Relaxed crystal structures

Zn3Si4H4Br6 (P-3m1), relaxed in r2SCAN+rVV10:
{"group": "P-3m1", "cell": {"a": 3.796, "c": 28.766}, "sites": [["Zn", "1a", 0, 0, 0], ["Br", "2d", "1/3", "2/3", 0.0504], ["H", "2c", 0, 0, 0.1317], ["Si", "2c", 0, 0, 0.1835], ["Si", "2d", "1/3", "2/3", 0.2096], ["H", "2d", "1/3", "2/3", 0.2614], ["Br", "2c", 0, 0, 0.3426], ["Zn", "2d", "1/3", "2/3", 0.3931], ["Br", "2d", "2/3", "1/3", 0.4435]]}

Zn5O8H8Br6 (P-1), relaxed in r2SCAN+rVV10:
{"group": "P-1", "cell": {"a": 5.419, "b": 6.252, "c": 11.715, "alpha": 94.32, "beta": 101.83, "gamma": 88.6}, "sites": [["Zn", "1a", 0, 0, 0], ["Zn", "2i", 0.4962, 0.2501, -0.0039], ["Zn", "2i", 0.0745, 0.5153, 0.1526], ["O", "2i", 0.3658, 0.0162, 0.0867], ["O", "2i", 0.396, 0.5112, 0.101], ["O", "2i", 0.8698, 0.2599, 0.099], ["O", "2i", 0.8747, 0.7713, 0.1077], ["H", "2i", 0.3928, 0.0233, 0.171], ["H", "2i", 0.5189, 0.518, 0.1739], ["H", "2i", 0.8508, 0.203, 0.1719], ["H", "2i", 0.8645, 0.8495, 0.1815], ["Br", "2i", 0.1923, 0.5106, 0.3633], ["Br", "2i", 0.8338, 0.108, 0.3595], ["Br", "2i", 0.53, 0.8225, 0.3627]]}

Mg2Zn3O8H8Br6 (P-1), relaxed in r2SCAN+rVV10:
{"group": "P-1", "cell": {"a": 5.388, "b": 6.243, "c": 11.723, "alpha": 94.58, "beta": 101.53, "gamma": 88.62}, "sites": [["Zn", "1a", 0, 0, 0], ["Mg", "2i", 0.4968, 0.2497, -0.0028], ["Zn", "2i", 0.0715, 0.5154, 0.1514], ["O", "2i", 0.3681, 0.0176, 0.087], ["O", "2i", 0.3944, 0.5134, 0.0992], ["O", "2i", 0.8635, 0.2597, 0.0989], ["O", "2i", 0.8684, 0.7706, 0.1069], ["H", "2i", 0.3849, 0.025, 0.1707], ["H", "2i", 0.5126, 0.5235, 0.1734], ["H", "2i", 0.8499, 0.2033, 0.1725], ["H", "2i", 0.8639, 0.8501, 0.1812], ["Br", "2i", 0.1909, 0.5089, 0.3616], ["Br", "2i", 0.8374, 0.1079, 0.3603], ["Br", "2i", 0.532, 0.8224, 0.3627]]}

Mg2Zn3O8H8Br4Cl2 (P-1), relaxed in r2SCAN+rVV10:
{"group": "P-1", "cell": {"a": 5.366, "b": 6.211, "c": 11.676, "alpha": 94.09, "beta": 102.16, "gamma": 89.41}, "sites": [["Zn", "1a", 0, 0, 0], ["Mg", "2i", 0.497, 0.2501, -0.0031], ["Zn", "2i", 0.0777, 0.5167, 0.1544], ["O", "2i", 0.3712, 0.0162, 0.0878], ["O", "2i", 0.399, 0.5115, 0.1007], ["O", "2i", 0.8668, 0.2591, 0.0994], ["O", "2i", 0.8717, 0.7712, 0.1087], ["H", "2i", 0.3879, 0.0239, 0.1717], ["H", "2i", 0.5205, 0.5194, 0.1749], ["H", "2i", 0.853, 0.2017, 0.1732], ["H", "2i", 0.8679, 0.8489, 0.1833], ["Cl", "2i", 0.1888, 0.5088, 0.3524], ["Br", "2i", 0.8319, 0.1203, 0.3665], ["Br", "2i", 0.5381, 0.8304, 0.3652]]}

LiZn3AlO8H8Br4Cl2 (P1), relaxed in r2SCAN+rVV10:
{"group": "P1", "cell": {"a": 5.265, "b": 6.14, "c": 11.674, "alpha": 94.13, "beta": 102.42, "gamma": 88.84}, "sites": [["Zn", "1a", 0, 0, 0], ["Li", "1a", 0.4996, 0.2262, 1.0031], ["Al", "1a", 0.502, 0.7288, 0.0066], ["Zn", "1a", 0.0781, 0.4945, 0.1586], ["Zn", "1a", 0.9212, 0.4685, 0.8503], ["O", "1a", 0.3768, 0.9692, 0.0886], ["O", "1a", 0.6241, 0.9368, 0.919], ["O", "1a", 0.3948, 0.5173, 0.0998], ["O", "1a", 0.6076, 0.4899, 0.9138], ["O", "1a", 0.8753, 0.2347, 0.1055], ["O", "1a", 0.1598, 0.7194, 0.906], ["O", "1a", 0.842, 0.7432, 0.1088], ["O", "1a", 0.1197, 0.2089, 0.8927], ["H", "1a", 0.3898, -0.04, 0.172], ["H", "1a", 0.5975, 0.9135, 0.8348], ["H", "1a", 0.5308, 0.5003, 0.1688], ["H", "1a", 0.4721, 0.453, 0.8453], ["H", "1a", 0.8535, 0.1757, 0.1776], ["H", "1a", 0.1689, 0.7785, 0.8317], ["H", "1a", 0.8359, 0.8241, 0.1825], ["H", "1a", 0.131, 0.1298, 0.8191], ["Cl", "1a", 0.1793, 0.5155, 0.3569], ["Cl", "1a", 0.7931, 0.5155, 0.656], ["Br", "1a", 0.8216, 0.1409, 0.3743], ["Br", "1a", 0.1615, 0.8839, 0.6398], ["Br", "1a", 0.5292, 0.8466, 0.3721], ["Br", "1a", 0.4521, 0.1819, 0.6437]]}

Zn3Al(Br3)(OH)8 (P-1), relaxed in r2SCAN+rVV10:
{"group": "P-1", "cell": {"a": 5.342, "b": 6.21, "c": 8.324, "alpha": 87.85, "beta": 98.99, "gamma": 89.1}, "sites": [["Zn", "1a", 0, 0, 0], ["Zn", "2i", 0.4997, 0.2503, -0.0007], ["Al", "1c", 0, 0.5, 0], ["O", "2i", 0.3638, 0.9936, 0.123], ["O", "2i", 0.3345, 0.4933, 0.1186], ["O", "2i", 0.8776, 0.2691, 0.1222], ["O", "2i", 0.8791, 0.7215, 0.122], ["H", "2i", 0.3875, 0.9819, 0.2403], ["H", "2i", 0.361, 0.4777, 0.2359], ["H", "2i", 0.9124, 0.2598, 0.2394], ["H", "2i", 0.8988, 0.7097, 0.2391], ["Br", "1b", 0, 0, 0.5], ["Br", "2i", 0.3312, 0.2973, 0.5078]]}

Zn7Al2(Br2)2(OH)14Cl2F4 (P-1), relaxed in r2SCAN+rVV10:
{"group": "P-1", "cell": {"a": 8.173, "b": 9.169, "c": 7.975, "alpha": 96.93, "beta": 83.35, "gamma": 101.26}, "sites": [["Zn", "1a", 0, 0, 0], ["Zn", "2i", 0.3366, 0.8905, 0.0028], ["Al", "2i", 0.667, 0.7785, -0.0012], ["Zn", "2i", -0.0055, 0.6633, -0.0035], ["Zn", "2i", 0.3363, 0.5546, -0.0106], ["O", "2i", 0.2201, 0.0615, 0.1286], ["O", "2i", 0.5553, 0.9262, 0.1285], ["O", "2i", 0.859, 0.8248, 0.1223], ["O", "2i", 0.5507, 0.6209, 0.1251], ["O", "2i", 0.8765, 0.491, 0.1325], ["O", "2i", 0.2248, 0.3712, 0.128], ["O", "2i", 0.5235, 0.2632, 0.1259], ["F", "2i", 0.21, 0.7148, 0.1236], ["F", "2i", 0.8752, 0.1579, 0.1251], ["H", "2i", 0.2157, 0.0783, 0.2511], ["H", "2i", 0.5487, 0.937, 0.2508], ["H", "2i", 0.8419, 0.8301, 0.245], ["H", "2i", 0.5419, 0.6387, 0.2477], ["H", "2i", 0.87, 0.5079, 0.2547], ["H", "2i", 0.2128, 0.3799, 0.2504], ["H", "2i", 0.5049, 0.2668, 0.2485], ["Cl", "2i", 0.6653, 0.7657, 0.4985], ["Br", "2i", 0.3012, 0.743, 0.5001], ["Br", "2i", 0.01, 0.7432, 0.4978]]}

Zn7Al2O14H14Br6F4 (P-1), relaxed in r2SCAN+rVV10:
{"group": "P-1", "cell": {"a": 8.177, "b": 9.173, "c": 8.225, "alpha": 99.32, "beta": 82.78, "gamma": 100.94}, "sites": [["Zn", "1a", 0, 0, 0], ["Zn", "2i", 0.3359, 0.8903, 0.0012], ["Al", "2i", 0.6676, 0.7783, -0.0034], ["Zn", "2i", -0.0046, 0.6636, -0.0014], ["Zn", "2i", 0.3356, 0.5548, -0.0103], ["O", "2i", 0.2187, 0.0649, 0.1234], ["O", "2i", 0.5544, 0.9299, 0.1247], ["O", "2i", 0.8597, 0.8284, 0.1178], ["O", "2i", 0.5493, 0.626, 0.1197], ["O", "2i", 0.8756, 0.4946, 0.128], ["O", "2i", 0.2241, 0.3765, 0.1251], ["O", "2i", 0.5233, 0.2671, 0.1254], ["F", "2i", 0.2109, 0.7217, 0.1234], ["F", "2i", 0.8745, 0.1634, 0.1243], ["H", "2i", 0.2137, 0.082, 0.2433], ["H", "2i", 0.5467, 0.9446, 0.244], ["H", "2i", 0.843, 0.8389, 0.2376], ["H", "2i", 0.5305, 0.6478, 0.2389], ["H", "2i", 0.8666, 0.5097, 0.2476], ["H", "2i", 0.2103, 0.3942, 0.2447], ["H", "2i", 0.5107, 0.2739, 0.2448], ["Br", "2i", 0.6873, 0.7937, 0.4975], ["Br", "2i", 0.2821, 0.6765, 0.4991], ["Br", "2i", -0.0012, 0.7287, 0.4974]]}

Mg2Zn5Al2O14H14Br4Cl2F4 (P-1), relaxed in r2SCAN+rVV10:
{"group": "P-1", "cell": {"a": 8.149, "b": 9.126, "c": 8.589, "alpha": 111.9, "beta": 87.95, "gamma": 101.08}, "sites": [["Zn", "1a", 0, 0, 0], ["Zn", "2i", 0.3361, 0.88, -0.0235], ["Al", "2i", 0.6706, 0.7788, 0.0023], ["Mg", "2i", 0.0005, 0.6649, -0.0027], ["Zn", "2i", 0.336, 0.5485, -0.0228], ["O", "2i", 0.2218, 0.006, -0.1303], ["O", "2i", 0.4663, 0.7846, 0.1152], ["O", "2i", 0.7783, 0.691, 0.1294], ["O", "2i", 0.4313, 0.4385, 0.1258], ["O", "2i", 0.2112, 0.6516, -0.1424], ["O", "2i", 0.1316, 0.2322, 0.1221], ["O", "2i", 0.4287, 0.125, 0.1227], ["F", "2i", 0.883, 0.4386, -0.1148], ["F", "2i", 0.8812, 0.1121, -0.1204], ["H", "2i", 0.4129, 0.1592, 0.2423], ["H", "2i", 0.7905, 1.0359, 0.2512], ["H", "2i", 0.776, 0.7286, 0.2506], ["H", "2i", 0.4189, 0.4881, 0.2454], ["H", "2i", 0.4547, 0.8186, 0.2352], ["H", "2i", 0.1438, 0.2662, 0.2427], ["H", "2i", 0.7858, 0.3941, 0.2632], ["Cl", "2i", 0.7153, 0.6873, 0.499], ["Br", "2i", 0.3425, 0.7644, 0.4897], ["Br", "2i", 0.0336, 0.7318, 0.4916]]}

Mg2Zn5Al2O14H14Br4Cl2F4 (P-1), relaxed in r2SCAN+rVV10:
{"group": "P-1", "cell": {"a": 8.092, "b": 9.18, "c": 8.243, "alpha": 76.53, "beta": 87.64, "gamma": 100.53}, "sites": [["Zn", "1a", 0, 0, 0], ["Zn", "2i", 0.336, 0.8947, -0.0169], ["Al", "2i", 0.6681, 0.7771, -0.0042], ["Mg", "2i", -0.0003, 0.6669, -0.0023], ["Zn", "2i", 0.3345, 0.5522, 0.0134], ["O", "2i", 0.2262, 0.0235, 0.1258], ["O", "2i", 0.5476, 0.88, 0.1212], ["O", "2i", 0.8593, 0.7806, 0.1208], ["O", "2i", 0.5571, 0.5789, 0.1245], ["O", "2i", 0.8787, 0.1201, 0.1306], ["O", "2i", 0.2189, 0.3315, 0.1285], ["O", "2i", 0.5278, 0.2347, 0.1266], ["F", "2i", 0.2034, 0.6768, 0.1245], ["F", "2i", 0.8809, 0.4571, 0.1178], ["H", "2i", 0.214, -0.0096, 0.2465], ["H", "2i", 0.5183, 0.8374, 0.2402], ["H", "2i", 0.8438, 0.7672, 0.241], ["H", "2i", 0.5618, 0.547, 0.2441], ["H", "2i", 0.8693, 0.0817, 0.2507], ["H", "2i", 0.2097, 0.2985, 0.25], ["H", "2i", 0.5247, 0.2281, 0.2457], ["Cl", "2i", 0.8186, 0.8264, 0.488], ["Br", "2i", 0.3823, 0.6747, 0.5046], ["Br", "2i", 0.0998, 0.7464, 0.4968]]}

Mg2Zn5Al2O14H14Br4Cl2F4 (P1), relaxed in r2SCAN+rVV10:
{"group": "P1", "cell": {"a": 9.121, "b": 9.2, "c": 8.457, "alpha": 70.55, "beta": 95.14, "gamma": 119.71}, "sites": [["Mg", "1a", 0.0005, 0.0008, -0.0009], ["Mg", "1a", 0.3325, 0.0022, -0.0057], ["Zn", "1a", 0.6634, -0.0023, 0.0088], ["Zn", "1a", 0.0033, 0.3333, 0.0078], ["Zn", "1a", -0.0024, 0.6671, -0.01], ["Zn", "1a", 0.3333, 0.3287, 0.0247], ["Zn", "1a", 0.6684, 0.6733, -0.0252], ["Al", "1a", 0.335, 0.6722, -0.0047], ["Al", "1a", 0.665, 0.3287, 0.0041], ["O", "1a", 0.0953, 0.1707, 0.1346], ["O", "1a", 0.4501, 0.1777, 0.1323], ["O", "1a", 0.7579, 0.1851, 0.1343], ["O", "1a", 0.7556, 0.4959, 0.1197], ["O", "1a", 0.1195, 0.5297, 0.1221], ["O", "1a", 0.4335, 0.5342, 0.1218], ["O", "1a", 0.4198, 0.8296, 0.1207], ["O", "1a", 0.9066, 0.8305, 0.8642], ["O", "1a", 0.5505, 0.8212, 0.8678], ["O", "1a", 0.2454, 0.8186, 0.8656], ["O", "1a", 0.2453, 0.5054, 0.8793], ["O", "1a", 0.8799, 0.4702, 0.8763], ["O", "1a", 0.5672, 0.4675, 0.878], ["O", "1a", 0.5754, 0.1704, 0.8796], ["F", "1a", 0.1043, 0.8504, 0.1191], ["F", "1a", 0.7697, 0.8444, 0.119], ["F", "1a", 0.9005, 0.153, 0.8775], ["F", "1a", 0.2338, 0.1538, 0.8827], ["H", "1a", 0.0789, 0.1319, 0.2558], ["H", "1a", 0.4454, 0.1338, 0.2536], ["H", "1a", 0.7426, 0.1443, 0.2557], ["H", "1a", 0.7415, 0.4529, 0.2418], ["H", "1a", 0.1116, 0.4869, 0.2438], ["H", "1a", 0.4403, 0.5069, 0.2418], ["H", "1a", 0.3985, 0.7889, 0.2424], ["H", "1a", 0.9229, 0.8694, 0.743], ["H", "1a", 0.5586, 0.8733, 0.7468], ["H", "1a", 0.2572, 0.8531, 0.7445], ["H", "1a", 0.2611, 0.5489, 0.7572], ["H", "1a", 0.8874, 0.5129, 0.7546], ["H", "1a", 0.5602, 0.4945, 0.758], ["H", "1a", 0.6059, 0.2102, 0.7596], ["Cl", "1a", 0.6455, 0.2313, 0.4987], ["Br", "1a", 0.3661, 0.2358, 0.5045], ["Br", "1a", 0.101, 0.2447, 0.5131], ["Cl", "1a", 0.3608, 0.7713, 0.5022], ["Br", "1a", 0.6403, 0.7678, 0.4949], ["Br", "1a", 0.9054, 0.7586, 0.486]]}
